Crystal record: CoCu11 (C2/m)

This crystal was built from RhCu11 (C2/m; itself a constructed crystal) by replacing Rh by Co.

How was it computed?
r2SCAN: meta-GGA DFT, gave the structure
HSE06: hybrid DFT, relaxed for itself
PBEsol: plane-wave DFT, relaxed for itself

Computing times, on virtual CPUs of a shared AMD EPYC server
Method | k-points | One run
r2SCAN | 6×6×7 | 2.8 min on 4 CPUs
PBEsol | 6×6×7 | 1.8 min on 2 CPUs
r2SCAN+rVV10 | 6×6×7 | 1.8 min on 2 CPUs
HSE06 | 6×6×7 | 2.9 min on 16 CPUs
One run is the wall time to compute the 12-atom cell from scratch, at fixed geometry with those k-points, plus any analysis of its bands, orbitals and charges, which differs between methods.

r2SCAN: This metal's shear constants change too much with the k-mesh or smearing to give. r2SCAN tends to overstate a metal's moments. HSE06 tends to make a metal's bands too wide and its moments too large, so a GGA is often nearer to measurement. Bulk CoCu11 was computed with parallel spins. At its relaxed geometry under PBEsol, the lower of two antiparallel starts ends within 15 meV per magnetic atom, so the true order is left open. That test may not hold for r2SCAN, which finds much larger moments.

What does the calculation predict?
Method | Formation energy (eV/atom) | Spin moment per atom (μB) | Volume per atom (Å³) | Bulk modulus (GPa)
r2SCAN | 0.040 | 0.16 | 11.47 | 162
HSE06 | 0.001 | 0.17 | 12.05 | n/a
PBEsol | 0.053 | 0.11 | 11.23 | 172

It has no band gap in r2SCAN. It has none in HSE06 either.

What is known of its stability?
At 0 K, PBEsol finds no imaginary vibration at the zone centre. In r2SCAN it is unstable against its elements.

Where are the atoms?
The crystal is monoclinic (C2/m). Its primitive cell in extended XYZ format, in Å:
12
Lattice="4.1979 -3.8076 -0.0095 4.1979 3.8076 -0.0095 -0.7745 0 4.3083" pbc="T T T"
Cu 3.811 0 2.145
Cu 4.198 -1.27 -0.009
Cu 4.198 1.27 -0.009
Cu 3.811 -2.538 2.145
Cu 3.811 2.538 2.145
Cu 1.519 0 3.223
Cu 6.103 0 1.066
Cu 5.713 -1.271 3.219
Cu 1.909 1.271 1.07
Cu 1.909 -1.271 1.07
Cu 5.713 1.271 3.219
Co 0 0 0